Relaxed structures from a DFT study of these cases:
- a 2-atom Re cluster on graphene
- a single Re adatom on graphene
- a 3-atom Re cluster on graphene
- a 4-atom Re cluster on graphene
- a 5-atom Re cluster on graphene
- a 6-atom Re cluster on graphene

They can include metastable forms and reference structures, such as a clean host or a free molecule. Learned potentials proposed many of the starting structures, and made any amorphous part.

A slab (C50Re, net moment 5 μB), relaxed in r2SCAN+rVV10:
51
Lattice="12.2745 0 0 6.1372 10.63 0 0 0 18.5" pbc="T T F"
C -0.001 0 2.005
C 2.454 -0.001 2.005
C 4.909 0 2
C 7.364 0.002 1.994
C 9.819 0 2
C 1.227 0.708 2.006
C 3.681 0.708 2.004
C 6.136 0.709 2
C 8.592 0.709 2
C 11.047 0.709 2.005
C 1.227 2.126 2.005
C 3.682 2.126 2.005
C 6.137 2.127 2.004
C 8.591 2.126 2.005
C 11.046 2.126 2.005
C 2.454 2.834 2.004
C 4.909 2.835 2.005
C 7.364 2.835 2.005
C 9.819 2.834 2.006
C 12.274 2.834 2.004
C 2.455 4.252 2
C 4.91 4.252 2.004
C 7.365 4.253 2.006
C 9.82 4.252 2.004
C 12.275 4.251 2
C 3.682 4.96 2
C 6.137 4.961 2.005
C 8.593 4.961 2.005
C 11.047 4.96 2
C 13.502 4.96 1.994
C 3.683 6.377 1.994
C 6.138 6.379 2.004
C 8.593 6.378 2.004
C 11.048 6.377 1.994
C 13.503 6.377 1.984
C 4.91 7.087 2
C 7.366 7.086 2.005
C 9.821 7.086 2
C 12.275 7.087 1.985
C 14.73 7.087 1.984
C 4.91 8.504 2
C 7.365 8.504 2.005
C 9.82 8.504 2
C 12.274 8.505 1.985
C 14.73 8.505 1.985
C 6.138 9.212 2.004
C 8.592 9.212 2.004
C 11.047 9.213 1.994
C 13.502 9.214 1.985
C 15.958 9.213 1.994
Re 13.507 7.781 5.29

A slab (C50Re, net moment 5 μB), relaxed in r2SCAN+rVV10:
51
Lattice="12.2745 0 0 6.1372 10.63 0 0 0 18.5" pbc="T T F"
C 0 0 1.988
C 2.453 0.001 1.997
C 4.905 0.009 2.025
C 7.369 0.009 2.028
C 9.821 0.001 1.999
C 1.226 0.709 1.989
C 3.679 0.713 1.999
C 6.137 0.716 2.007
C 8.595 0.712 2.002
C 11.048 0.709 1.99
C 1.227 2.126 1.986
C 3.682 2.129 1.984
C 6.137 2.127 1.984
C 8.593 2.129 1.986
C 11.047 2.126 1.987
C 2.455 2.835 1.982
C 4.909 2.836 1.979
C 7.366 2.836 1.98
C 9.82 2.834 1.984
C 12.274 2.833 1.988
C 12.275 4.25 1.996
C 2.457 4.25 1.984
C 4.91 4.252 1.974
C 7.364 4.252 1.975
C 9.817 4.25 1.985
C 3.683 4.959 1.979
C 6.137 4.961 1.973
C 8.591 4.959 1.98
C 11.046 4.956 1.999
C 13.504 4.956 1.998
C 3.683 6.378 1.984
C 6.137 6.377 1.976
C 8.592 6.378 1.985
C 11.042 6.37 2.025
C 13.507 6.37 2.024
C 4.912 7.087 1.981
C 7.363 7.087 1.981
C 9.813 7.083 2.007
C 14.736 7.083 2.007
C 4.913 8.503 1.987
C 7.362 8.503 1.986
C 9.81 8.504 2.026
C 14.739 8.504 2.028
C 6.137 9.213 1.985
C 8.587 9.214 2.001
C 15.962 9.214 2.002
C 12.275 7.066 2.063
C 12.274 8.504 2.113
C 11.029 9.223 2.066
C 13.52 9.223 2.067
Re 12.278 8.513 4.289

A slab (C50Re, net moment 5 μB), relaxed in PBEsol:
51
Lattice="12.294 0 0 6.147 10.6469 0 0 0 18.5294" pbc="T T F"
C -0.001 0 2.009
C 2.458 -0.001 2.009
C 4.917 0 2.003
C 7.376 0.002 1.998
C 9.835 0 2.003
C 1.229 0.709 2.009
C 3.687 0.709 2.008
C 6.146 0.71 2.003
C 8.606 0.71 2.003
C 11.065 0.71 2.008
C 1.229 2.129 2.008
C 3.688 2.129 2.009
C 6.146 2.13 2.008
C 8.605 2.13 2.008
C 11.064 2.13 2.009
C 2.458 2.839 2.007
C 4.917 2.839 2.009
C 7.376 2.84 2.009
C 9.834 2.839 2.009
C 12.294 2.838 2.007
C 2.459 4.258 2.003
C 4.918 4.259 2.007
C 7.377 4.26 2.009
C 9.836 4.259 2.008
C 12.294 4.258 2.003
C 3.688 4.968 2.003
C 6.147 4.969 2.009
C 8.606 4.968 2.009
C 11.065 4.968 2.003
C 13.524 4.968 1.997
C 3.689 6.388 1.997
C 6.147 6.389 2.008
C 8.607 6.388 2.008
C 11.066 6.388 1.997
C 13.524 6.387 1.988
C 4.918 7.098 2.003
C 7.377 7.097 2.009
C 9.836 7.097 2.003
C 12.294 7.098 1.988
C 14.754 7.098 1.988
C 4.918 8.518 2.003
C 7.377 8.517 2.009
C 9.836 8.517 2.003
C 12.294 8.518 1.988
C 14.754 8.518 1.988
C 6.147 9.227 2.008
C 8.606 9.226 2.008
C 11.064 9.228 1.998
C 13.524 9.229 1.988
C 15.983 9.228 1.998
Re 13.528 7.794 5.298

A slab (C50Re, net moment 5 μB), relaxed in rev-vdW-DF2:
51
Lattice="12.3195 0 0 6.1598 10.669 0 0 0 18.5679" pbc="T T F"
C -0.001 0 2.013
C 2.463 -0.001 2.013
C 4.927 0 2.007
C 7.391 0.002 2.002
C 9.855 0 2.007
C 1.231 0.711 2.014
C 3.695 0.711 2.012
C 6.159 0.712 2.007
C 8.623 0.711 2.007
C 11.088 0.711 2.012
C 1.232 2.133 2.012
C 3.696 2.134 2.013
C 6.159 2.134 2.012
C 8.623 2.134 2.012
C 11.087 2.134 2.013
C 2.463 2.845 2.012
C 4.927 2.845 2.013
C 7.391 2.846 2.013
C 9.855 2.845 2.013
C 12.319 2.844 2.012
C 2.464 4.267 2.007
C 4.928 4.268 2.012
C 7.392 4.268 2.014
C 9.856 4.268 2.012
C 12.32 4.267 2.007
C 3.696 4.979 2.007
C 6.16 4.979 2.013
C 8.624 4.979 2.013
C 11.088 4.979 2.007
C 13.552 4.978 2.001
C 3.696 6.401 2.001
C 6.16 6.402 2.012
C 8.625 6.402 2.012
C 11.089 6.401 2.002
C 13.552 6.401 1.992
C 4.928 7.113 2.007
C 7.392 7.112 2.013
C 9.857 7.112 2.007
C 12.32 7.113 1.992
C 14.784 7.113 1.992
C 4.928 8.535 2.007
C 7.392 8.535 2.013
C 9.856 8.535 2.007
C 12.319 8.536 1.992
C 14.784 8.536 1.992
C 6.16 9.246 2.012
C 8.624 9.245 2.012
C 11.087 9.247 2.002
C 13.552 9.248 1.992
C 16.016 9.247 2.002
Re 13.556 7.81 5.309

A slab (C50Re2), relaxed in r2SCAN+rVV10:
52
Lattice="12.2745 0 0 6.1372 10.63 0 0 0 18.5" pbc="T T F"
C 9.818 0.008 1.942
C 6.139 0.7 1.942
C 8.591 0.71 1.915
C 8.589 2.127 1.914
C 11.042 2.129 1.938
C 7.367 2.828 1.945
C 9.818 2.836 1.912
C 12.266 4.25 1.945
C 9.818 4.254 1.915
C 8.6 4.963 1.947
C 11.046 4.961 1.917
C 11.048 6.378 1.917
C 13.495 6.376 1.947
C 9.828 7.089 1.945
C 12.277 7.085 1.915
C 12.276 8.503 1.913
C 14.727 8.51 1.946
C 11.052 9.21 1.938
C 13.505 9.212 1.914
C 13.502 10.629 1.915
C 2.455 -0.001 2.001
C 12.272 0.005 2.001
C 1.227 0.709 2.001
C 3.685 0.704 2.002
C 11.045 0.713 1.96
C 6.138 2.117 1.982
C 13.496 2.125 2.002
C 12.27 2.835 1.961
C 7.371 4.248 1.966
C 13.493 4.958 1.985
C 8.601 6.381 1.984
C 14.723 7.09 1.967
C 9.825 8.505 1.962
C 8.598 9.214 2.002
C 15.956 9.222 1.982
C 11.049 10.626 1.96
C 3.684 2.117 2.062
C 2.446 2.833 2.063
C 4.915 2.808 2.079
C 14.704 4.243 2.081
C 6.165 4.945 2.074
C 15.93 6.394 2.074
C 7.39 7.096 2.081
C 7.373 8.506 2.063
C 17.179 8.531 2.079
C 6.135 9.222 2.062
C 4.933 4.236 2.245
C 3.657 4.972 2.245
C 6.163 6.366 2.245
C 4.887 7.103 2.245
Re 4.383 4.753 4.342
Re 5.437 6.585 4.342

A slab (C50Re2), relaxed in r2SCAN+rVV10:
52
Lattice="12.2745 0 0 6.1372 10.63 0 0 0 18.5" pbc="T T F"
C 3.683 4.966 1.944
C 6.132 4.966 1.947
C 8.587 4.968 1.943
C 11.052 4.967 1.947
C 3.682 6.378 1.918
C 6.137 6.379 1.923
C 8.593 6.377 1.919
C 11.047 6.376 1.92
C 13.501 6.377 1.924
C 4.91 7.088 1.919
C 7.365 7.086 1.923
C 9.82 7.089 1.919
C 12.274 7.085 1.924
C 14.728 7.088 1.919
C 4.913 8.498 1.946
C 9.821 8.501 1.944
C 12.269 8.498 1.948
C 14.723 8.497 1.943
C 3.682 0.709 2.008
C 3.682 2.127 2.008
C 2.457 2.838 2.01
C 4.907 2.838 2.005
C 2.458 4.256 1.969
C 4.909 4.255 1.965
C 7.359 4.257 1.98
C 9.819 4.26 1.961
C 12.28 4.258 1.988
C 13.508 4.964 1.952
C 7.372 8.499 1.951
C 6.144 9.206 1.986
C 8.594 9.21 1.969
C 11.047 9.211 1.966
C 13.495 9.207 1.981
C 15.956 9.204 1.96
C 8.594 10.627 2.009
C 11.043 10.628 2.005
C 1.232 0.702 2.065
C 6.132 0.702 2.056
C 1.233 2.131 2.065
C 6.132 2.132 2.056
C 7.346 2.851 2.07
C 9.82 2.865 2.056
C 12.294 2.851 2.081
C 6.155 10.612 2.079
C 13.483 10.614 2.071
C 15.957 10.599 2.055
C 8.592 0.683 2.221
C 11.047 0.683 2.229
C 8.592 2.152 2.221
C 11.048 2.152 2.231
Re 8.757 1.417 4.327
Re 10.87 1.415 4.335

A slab (C50Re2), relaxed in r2SCAN+rVV10:
52
Lattice="12.2745 0 0 6.1372 10.63 0 0 0 18.5" pbc="T T F"
C 2.456 -0.001 1.916
C 4.908 0.006 1.943
C 1.232 0.706 1.942
C 3.684 0.709 1.916
C 3.683 2.125 1.92
C 6.136 2.134 1.946
C 2.456 2.827 1.948
C 4.909 2.836 1.92
C 4.908 4.252 1.917
C 7.36 4.255 1.942
C 3.684 4.954 1.945
C 6.136 4.961 1.916
C 6.136 6.38 1.917
C 8.585 6.375 1.949
C 4.916 7.088 1.943
C 7.363 7.087 1.921
C 7.366 8.504 1.92
C 9.813 8.502 1.945
C 6.145 9.216 1.947
C 8.593 9.211 1.917
C 0.005 0 1.966
C 6.135 0.718 1.982
C 11.052 0.71 2.007
C 1.23 2.122 1.967
C 8.591 2.131 2.007
C 11.048 2.126 2.009
C 7.362 2.839 1.966
C 9.819 2.835 2.009
C 12.276 2.83 2.009
C 2.457 4.243 1.985
C 9.815 4.251 2.009
C 8.587 4.961 1.967
C 3.689 6.374 1.96
C 9.811 7.084 1.985
C 4.919 8.507 1.982
C 11.04 9.216 1.96
C 7.361 0.026 2.074
C 9.829 0.001 2.062
C 8.588 0.717 2.062
C 12.278 4.244 2.066
C 13.506 4.935 2.081
C 11.038 4.96 2.066
C 11.023 6.369 2.08
C 14.755 7.072 2.057
C 12.249 8.518 2.058
C 15.981 9.222 2.074
C 13.525 6.364 2.234
C 12.251 7.1 2.234
C 14.753 8.491 2.226
C 13.479 9.227 2.226
Re 12.977 6.886 4.339
Re 14.034 8.716 4.33

A slab (C50Re2, net moment 2 μB), relaxed in r2SCAN+rVV10:
52
Lattice="12.2745 0 0 6.1372 10.63 0 0 0 18.5" pbc="T T F"
C 0 0.001 1.991
C 2.449 0.004 2
C 4.893 0.009 2.022
C 7.381 0.009 2.023
C 9.826 0.004 2.001
C 1.224 0.711 1.992
C 3.659 0.722 2.011
C 6.137 0.728 2.022
C 8.615 0.722 2.012
C 11.051 0.711 1.992
C 3.675 2.129 2
C 8.599 2.129 2
C 11.049 2.127 1.991
C 13.5 2.127 1.991
C 6.137 2.152 2.011
C 2.451 2.837 1.992
C 4.91 2.842 2
C 7.364 2.842 2
C 9.823 2.837 1.992
C 12.274 2.835 1.99
C 12.275 4.25 1.992
C 2.454 4.252 1.991
C 4.909 4.256 1.991
C 7.365 4.256 1.992
C 9.82 4.252 1.991
C 3.683 4.961 1.991
C 6.137 4.963 1.991
C 8.592 4.961 1.991
C 11.047 4.956 1.993
C 13.502 4.956 1.993
C 3.686 6.376 1.993
C 6.137 6.378 1.99
C 8.588 6.376 1.993
C 11.048 6.37 2.002
C 13.501 6.37 2.002
C 4.912 7.085 1.991
C 7.362 7.085 1.991
C 9.813 7.083 2.002
C 12.274 7.06 2.014
C 14.736 7.083 2.002
C 4.914 8.502 1.993
C 7.361 8.502 1.992
C 9.797 8.491 2.013
C 12.274 8.485 2.024
C 14.752 8.491 2.013
C 6.137 9.212 1.991
C 8.586 9.208 2.001
C 11.03 9.203 2.024
C 13.518 9.203 2.024
C 15.963 9.209 2.001
Re 12.271 9.925 3.783
Re 12.261 9.934 5.918

A slab (C50Re2, net moment 0.2 μB), relaxed in PBEsol:
52
Lattice="12.294 0 0 6.147 10.6469 0 0 0 18.5294" pbc="T T F"
C 2.458 0 1.92
C 4.913 0.008 1.935
C 3.689 0.71 1.917
C 3.689 2.129 1.929
C 4.917 2.84 1.928
C 4.917 4.259 1.919
C 3.692 4.961 1.94
C 6.147 4.968 1.92
C 3.696 6.384 1.94
C 6.146 6.389 1.918
C 4.926 7.098 1.936
C 7.376 7.098 1.929
C 7.377 8.517 1.929
C 9.827 8.517 1.939
C 8.606 9.226 1.919
C 11.057 9.231 1.939
C 0.004 0 1.982
C 1.234 0.708 1.956
C 6.143 0.718 1.986
C 11.069 0.711 2.027
C 1.231 2.126 1.984
C 6.146 2.137 1.957
C 8.604 2.134 2.026
C 11.065 2.13 2.032
C 2.46 2.832 1.961
C 7.375 2.842 1.981
C 9.835 2.84 2.032
C 12.296 2.835 2.031
C 2.462 4.251 1.994
C 7.372 4.261 1.956
C 9.831 4.258 2.03
C 8.602 4.969 1.984
C 8.599 6.386 1.961
C 9.827 7.097 1.993
C 14.781 7.081 2.018
C 4.926 8.518 1.988
C 12.265 8.533 2.017
C 6.154 9.23 1.958
C 7.37 0.024 2.077
C 9.844 0.001 2.075
C 8.602 0.717 2.074
C 12.297 4.252 2.083
C 13.529 4.945 2.089
C 11.057 4.968 2.083
C 11.042 6.382 2.089
C 16.006 9.234 2.077
C 13.547 6.38 2.209
C 12.276 7.114 2.209
C 14.771 8.502 2.192
C 13.501 9.235 2.192
Re 13.016 6.93 4.299
Re 14.048 8.716 4.278

A slab (C50Re2, net moment 0.2 μB), relaxed in rev-vdW-DF2:
52
Lattice="12.3195 0 0 6.1598 10.669 0 0 0 18.5679" pbc="T T F"
C 2.463 0 1.934
C 4.924 0.007 1.944
C 3.697 0.711 1.931
C 3.696 2.133 1.942
C 4.927 2.846 1.942
C 4.926 4.268 1.933
C 3.699 4.972 1.948
C 6.16 4.979 1.934
C 3.702 6.398 1.944
C 6.159 6.402 1.932
C 4.936 7.113 1.945
C 7.391 7.113 1.942
C 7.393 8.535 1.942
C 9.848 8.535 1.948
C 8.624 9.245 1.933
C 11.081 9.25 1.944
C 0.004 0 1.99
C 1.236 0.709 1.967
C 6.156 0.719 1.99
C 11.092 0.712 2.029
C 1.234 2.131 1.992
C 6.158 2.141 1.967
C 8.622 2.138 2.029
C 11.088 2.134 2.034
C 2.465 2.838 1.971
C 7.39 2.848 1.989
C 9.856 2.845 2.034
C 12.321 2.842 2.033
C 2.467 4.26 1.997
C 7.388 4.27 1.967
C 9.852 4.267 2.033
C 8.62 4.979 1.992
C 8.617 6.399 1.971
C 9.848 7.112 1.997
C 14.809 7.097 2.011
C 4.936 8.536 1.992
C 12.293 8.549 2.01
C 6.167 9.249 1.968
C 7.386 0.022 2.07
C 9.863 0 2.07
C 8.62 0.718 2.069
C 12.323 4.261 2.079
C 11.08 4.979 2.079
C 13.557 4.957 2.083
C 11.066 6.396 2.083
C 16.037 9.252 2.071
C 13.573 6.394 2.199
C 12.302 7.128 2.199
C 14.8 8.52 2.184
C 13.53 9.254 2.184
Re 13.043 6.944 4.337
Re 14.078 8.734 4.316

A slab (C50Re2, net moment 2 μB), relaxed in PBEsol:
52
Lattice="12.294 0 0 6.147 10.6469 0 0 0 18.5294" pbc="T T F"
C 0 0.001 1.988
C 2.452 0.004 2.004
C 4.9 0.01 2.044
C 7.394 0.01 2.045
C 9.842 0.004 2.004
C 1.226 0.712 1.99
C 3.665 0.723 2.022
C 6.147 0.729 2.044
C 8.629 0.723 2.022
C 11.069 0.712 1.99
C 3.682 2.133 2.004
C 8.612 2.133 2.004
C 11.067 2.131 1.988
C 13.522 2.131 1.988
C 6.147 2.156 2.021
C 2.455 2.842 1.99
C 4.918 2.847 2.004
C 7.376 2.847 2.004
C 9.839 2.842 1.99
C 12.294 2.839 1.986
C 2.459 4.259 1.988
C 4.917 4.263 1.99
C 7.376 4.263 1.99
C 9.835 4.259 1.988
C 12.294 4.256 1.988
C 3.689 4.969 1.988
C 6.147 4.971 1.987
C 8.605 4.969 1.988
C 11.064 4.964 1.991
C 13.524 4.964 1.991
C 3.692 6.386 1.991
C 6.147 6.388 1.985
C 8.602 6.386 1.99
C 11.065 6.38 2.005
C 13.523 6.38 2.005
C 4.92 7.097 1.988
C 7.374 7.097 1.988
C 9.828 7.094 2.005
C 12.294 7.071 2.023
C 14.759 7.094 2.005
C 4.922 8.516 1.99
C 7.372 8.516 1.99
C 9.812 8.504 2.022
C 12.294 8.497 2.045
C 14.776 8.504 2.023
C 6.147 9.227 1.988
C 8.599 9.223 2.005
C 11.047 9.217 2.045
C 13.541 9.217 2.045
C 15.989 9.224 2.005
Re 12.292 9.939 3.79
Re 12.287 9.948 5.906

A slab (C50Re2, net moment 2 μB), relaxed in rev-vdW-DF2:
52
Lattice="12.3195 0 0 6.1598 10.669 0 0 0 18.5679" pbc="T T F"
C 0 0.001 1.998
C 2.458 0.004 2.007
C 4.912 0.009 2.033
C 7.408 0.009 2.033
C 9.862 0.004 2.007
C 1.228 0.714 1.999
C 3.674 0.723 2.018
C 6.16 0.73 2.032
C 8.646 0.724 2.018
C 11.092 0.714 1.999
C 3.69 2.137 2.007
C 8.63 2.137 2.006
C 11.09 2.135 1.998
C 13.55 2.135 1.998
C 6.16 2.159 2.017
C 2.461 2.847 1.999
C 9.859 2.848 1.999
C 12.32 2.845 1.998
C 4.928 2.852 2.006
C 7.391 2.852 2.006
C 2.463 4.267 1.998
C 4.927 4.271 1.999
C 7.392 4.272 1.999
C 9.856 4.268 1.998
C 12.32 4.266 1.999
C 3.696 4.979 1.998
C 6.159 4.981 1.998
C 8.623 4.979 1.998
C 11.087 4.974 2
C 13.552 4.975 2
C 3.699 6.399 1.999
C 6.159 6.401 1.997
C 8.62 6.399 2
C 11.088 6.394 2.008
C 13.551 6.394 2.008
C 4.93 7.112 1.999
C 7.389 7.111 1.999
C 9.849 7.109 2.008
C 12.319 7.087 2.02
C 14.79 7.11 2.008
C 4.932 8.534 1.999
C 7.388 8.533 2
C 9.833 8.522 2.02
C 12.32 8.516 2.035
C 14.806 8.523 2.019
C 6.16 9.246 1.998
C 8.617 9.242 2.008
C 11.071 9.236 2.035
C 13.568 9.237 2.033
C 16.022 9.243 2.007
Re 12.319 9.961 3.82
Re 12.312 9.972 5.945

A slab (C50Re3, net moment 1 μB), relaxed in r2SCAN+rVV10:
53
Lattice="12.2745 0 0 6.1372 10.63 0 0 0 18.5" pbc="T T F"
C 8.592 9.253 1.584
C 7.37 8.519 1.693
C 9.814 8.519 1.698
C 2.455 0.011 1.764
C 8.592 6.354 1.769
C 7.367 7.076 1.774
C 9.817 7.077 1.78
C 1.217 0.718 1.889
C 3.692 0.717 1.893
C 7.364 4.243 1.945
C 9.82 4.245 1.95
C 8.592 4.947 1.882
C 6.131 6.367 1.94
C 11.052 6.369 1.949
C 4.905 0.018 2.016
C 12.278 0.017 2.008
C 3.685 2.132 1.956
C 6.135 2.126 2.043
C 11.049 2.127 2.042
C 13.5 2.132 1.956
C 2.455 2.839 1.967
C 4.91 2.836 2.012
C 7.364 2.831 2.022
C 9.819 2.832 2.023
C 12.275 2.836 2.013
C 2.455 4.25 2.038
C 4.909 4.252 2.026
C 12.276 4.253 2.031
C 6.138 4.956 1.977
C 11.047 4.957 1.984
C 6.153 9.213 2.044
C 6.135 0.711 2.089
C 8.592 0.704 2.141
C 11.049 0.712 2.084
C 8.592 2.124 2.06
C 3.683 4.959 2.062
C 13.502 4.958 2.065
C 3.682 6.374 2.123
C 13.503 6.374 2.125
C 4.906 7.081 2.077
C 12.279 7.081 2.083
C 12.279 8.499 2.137
C 17.18 8.5 2.13
C 11.029 9.213 2.056
C 7.363 0 2.162
C 9.822 0.001 2.159
C 14.73 7.084 2.173
C 14.73 8.5 2.212
C 13.498 9.21 2.201
C 15.96 9.211 2.197
Re 7.225 8.14 3.816
Re 9.947 8.141 3.826
Re 8.583 9.505 4.91

A slab (C50Re3, net moment 3 μB), relaxed in r2SCAN+rVV10:
53
Lattice="12.2745 0 0 6.1372 10.63 0 0 0 18.5" pbc="T T F"
C 13.492 9.219 1.7
C 7.377 0.015 1.802
C 8.614 0.73 1.841
C 12.268 7.057 1.841
C 12.268 8.485 1.802
C 9.831 0.018 1.895
C 8.598 2.131 1.923
C 11.046 6.37 1.922
C 13.491 6.36 1.899
C 14.731 8.504 1.9
C 0.003 0.003 2.047
C 4.904 0.003 2.011
C 6.139 0.721 1.973
C 11.055 0.715 1.97
C 6.14 2.145 2.033
C 11.052 2.13 1.968
C 7.364 2.842 1.99
C 9.825 2.839 1.954
C 12.278 2.832 2
C 2.453 4.248 2.048
C 12.273 4.246 1.968
C 7.364 4.256 2.038
C 9.818 4.253 1.977
C 8.591 4.962 2.014
C 11.047 4.955 1.954
C 13.501 4.951 1.972
C 8.588 6.377 2.038
C 9.813 7.084 1.991
C 14.723 7.072 1.974
C 9.805 8.492 2.035
C 11.038 9.205 1.974
C 15.967 9.227 1.962
C 2.454 0 2.1
C 1.23 0.709 2.076
C 3.675 0.714 2.099
C 1.229 2.125 2.051
C 3.681 2.126 2.099
C 2.455 2.833 2.076
C 4.913 2.838 2.087
C 4.911 4.254 2.1
C 3.681 4.957 2.086
C 6.137 4.962 2.091
C 3.68 6.371 2.072
C 6.135 6.379 2.11
C 4.912 7.085 2.103
C 7.364 7.087 2.092
C 4.913 8.51 2.07
C 7.363 8.502 2.101
C 6.14 9.216 2.085
C 8.591 9.208 2.089
Re 12.65 9.701 3.656
Re 14.859 8.425 4.115
Re 13.474 9.181 5.691

A slab (C50Re3, net moment 1.4 μB), relaxed in r2SCAN+rVV10:
53
Lattice="12.2745 0 0 6.1372 10.63 0 0 0 18.5" pbc="T T F"
C 8.592 9.252 1.598
C 7.369 8.519 1.719
C 9.814 8.519 1.722
C 2.455 0.01 1.757
C 8.592 6.354 1.803
C 7.367 7.076 1.809
C 9.816 7.076 1.809
C 1.218 0.718 1.88
C 3.691 0.718 1.88
C 3.685 2.13 1.947
C 13.5 2.131 1.947
C 8.592 4.948 1.903
C 4.908 0.017 1.998
C 12.277 0.017 1.998
C 6.136 2.126 2.04
C 11.048 2.127 2.039
C 2.455 2.838 1.958
C 4.91 2.835 2.009
C 7.365 2.832 2.027
C 9.819 2.833 2.027
C 12.274 2.835 2.008
C 2.455 4.25 2.033
C 7.363 4.244 1.962
C 9.821 4.245 1.961
C 4.908 4.251 2.03
C 12.276 4.251 2.028
C 6.137 4.956 1.991
C 11.047 4.956 1.99
C 6.131 6.367 1.957
C 11.053 6.368 1.956
C 6.147 9.215 2.03
C 11.037 9.216 2.03
C 7.363 0 2.149
C 9.822 0 2.149
C 6.136 0.711 2.078
C 8.592 0.706 2.135
C 11.049 0.712 2.078
C 8.592 2.124 2.062
C 3.683 4.958 2.061
C 13.502 4.958 2.059
C 3.681 6.374 2.12
C 13.503 6.374 2.118
C 4.905 7.08 2.079
C 12.279 7.08 2.078
C 12.278 8.501 2.124
C 17.18 8.501 2.125
C 14.729 7.085 2.166
C 14.729 8.501 2.201
C 13.5 9.211 2.186
C 15.959 9.212 2.187
Re 7.228 8.136 3.847
Re 9.947 8.136 3.851
Re 8.586 9.495 4.947

A slab (C50Re3, net moment 3 μB), relaxed in r2SCAN+rVV10:
53
Lattice="12.2745 0 0 6.1372 10.63 0 0 0 18.5" pbc="T T F"
C 7.365 2.822 1.691
C 6.117 2.129 1.8
C 8.612 2.13 1.799
C 4.88 2.843 1.837
C 9.85 2.843 1.835
C 3.675 2.129 1.921
C 11.055 2.129 1.92
C 4.888 4.252 1.89
C 7.365 4.254 1.885
C 9.841 4.252 1.89
C 1.228 0.707 2.014
C 3.676 0.704 1.993
C 6.126 0.705 1.978
C 8.604 0.705 1.977
C 11.053 0.704 1.99
C 1.228 2.125 1.976
C 2.449 2.837 1.952
C 12.28 2.837 1.952
C 12.281 4.254 1.966
C 14.723 4.254 1.966
C 3.673 4.965 1.967
C 6.12 4.962 1.959
C 8.609 4.961 1.961
C 11.057 4.964 1.968
C 13.502 4.965 2
C 11.051 6.379 2.049
C 15.953 6.379 2.047
C 6.14 10.628 2.038
C 8.589 10.628 2.04
C 11.029 10.624 2.04
C 13.502 10.625 2.02
C 15.975 10.624 2.037
C 6.13 6.379 2.067
C 8.599 6.379 2.069
C 13.502 6.38 2.054
C 4.905 7.087 2.085
C 7.365 7.089 2.102
C 9.824 7.087 2.088
C 12.276 7.088 2.081
C 14.728 7.088 2.079
C 4.912 8.504 2.102
C 7.365 8.502 2.112
C 9.818 8.504 2.105
C 12.275 8.504 2.108
C 14.729 8.504 2.106
C 6.138 9.212 2.093
C 8.591 9.212 2.095
C 11.042 9.214 2.096
C 13.502 9.205 2.108
C 15.962 9.214 2.093
Re 7.369 1.872 3.653
Re 7.37 4.435 4.091
Re 7.375 2.871 5.677

A slab (C50Re3, net moment 1.1 μB), relaxed in PBEsol:
53
Lattice="12.294 0 0 6.147 10.6469 0 0 0 18.5294" pbc="T T F"
C 8.606 9.273 1.562
C 7.383 8.536 1.693
C 9.828 8.536 1.695
C 2.459 0.01 1.762
C 8.606 6.365 1.769
C 7.378 7.087 1.768
C 9.833 7.087 1.769
C 1.22 0.719 1.897
C 3.698 0.719 1.899
C 8.606 4.954 1.885
C 6.143 6.379 1.946
C 11.069 6.379 1.947
C 4.913 0.016 2.021
C 12.299 0.016 2.019
C 3.691 2.135 1.963
C 6.146 2.129 2.05
C 11.066 2.129 2.049
C 13.521 2.135 1.963
C 2.459 2.844 1.972
C 4.918 2.839 2.021
C 7.377 2.836 2.028
C 9.835 2.836 2.028
C 12.293 2.84 2.02
C 2.459 4.257 2.044
C 4.917 4.258 2.036
C 7.376 4.251 1.952
C 9.836 4.251 1.953
C 12.295 4.259 2.036
C 6.147 4.965 1.987
C 11.064 4.965 1.987
C 6.163 9.226 2.048
C 6.144 0.712 2.093
C 8.606 0.706 2.143
C 11.067 0.712 2.092
C 8.606 2.127 2.065
C 3.689 4.966 2.07
C 13.522 4.967 2.07
C 3.687 6.384 2.13
C 13.524 6.384 2.13
C 4.914 7.093 2.086
C 12.298 7.093 2.087
C 4.914 8.514 2.132
C 12.297 8.514 2.133
C 11.048 9.226 2.051
C 7.374 0 2.162
C 9.837 0 2.161
C 14.753 7.097 2.177
C 14.753 8.514 2.213
C 13.519 9.225 2.199
C 15.986 9.225 2.199
Re 7.262 8.136 3.789
Re 9.943 8.136 3.793
Re 8.602 9.526 4.869

A slab (C50Re3, net moment 1.1 μB), relaxed in rev-vdW-DF2:
53
Lattice="12.3195 0 0 6.1598 10.669 0 0 0 18.5679" pbc="T T F"
C 8.624 9.289 1.591
C 7.399 8.553 1.733
C 9.848 8.552 1.735
C 2.464 0.009 1.766
C 8.624 6.38 1.787
C 7.393 7.101 1.794
C 9.854 7.101 1.795
C 1.222 0.719 1.897
C 3.705 0.719 1.898
C 8.624 4.966 1.895
C 4.924 0.015 2.019
C 12.323 0.016 2.018
C 3.699 2.138 1.961
C 13.549 2.138 1.961
C 2.464 2.848 1.97
C 4.929 2.845 2.021
C 7.392 2.843 2.035
C 9.855 2.843 2.035
C 12.319 2.845 2.021
C 2.464 4.265 2.041
C 4.926 4.267 2.036
C 7.391 4.261 1.961
C 9.856 4.261 1.961
C 12.321 4.267 2.036
C 6.159 4.975 1.99
C 11.088 4.975 1.991
C 6.155 6.393 1.951
C 11.092 6.393 1.952
C 6.17 9.247 2.047
C 11.077 9.247 2.049
C 6.158 0.714 2.094
C 8.624 0.708 2.147
C 11.089 0.714 2.093
C 6.159 2.134 2.053
C 8.624 2.133 2.072
C 11.088 2.134 2.052
C 3.696 4.976 2.067
C 13.551 4.976 2.067
C 3.695 6.397 2.126
C 13.553 6.397 2.126
C 4.923 7.107 2.084
C 12.324 7.107 2.085
C 12.325 8.531 2.129
C 17.242 8.532 2.128
C 7.39 0.001 2.162
C 9.857 0.001 2.162
C 14.783 7.111 2.172
C 14.783 8.531 2.207
C 13.548 9.245 2.195
C 16.018 9.245 2.194
Re 7.283 8.166 3.859
Re 9.957 8.165 3.863
Re 8.619 9.58 4.933
